Relaxed structures from a DFT study of Ru2Al3 (I4/mmm)

They can include metastable forms and reference structures, such as a clean host or a free molecule. Learned potentials proposed many of the starting structures, and made any amorphous part.

A crystal (3 Al and 2 Ru atoms), relaxed in rev-vdW-DF2:
5
Lattice="0 -3.0912 0 -3.0912 0 0 1.5456 -1.5456 -7.1558" pbc="T T T"
Ru 0 -3.091 -5.64
Al -1.546 -1.546 -4.381
Al 0 -3.091 -2.775
Ru -1.546 -1.546 -1.516
Al 0 0 0
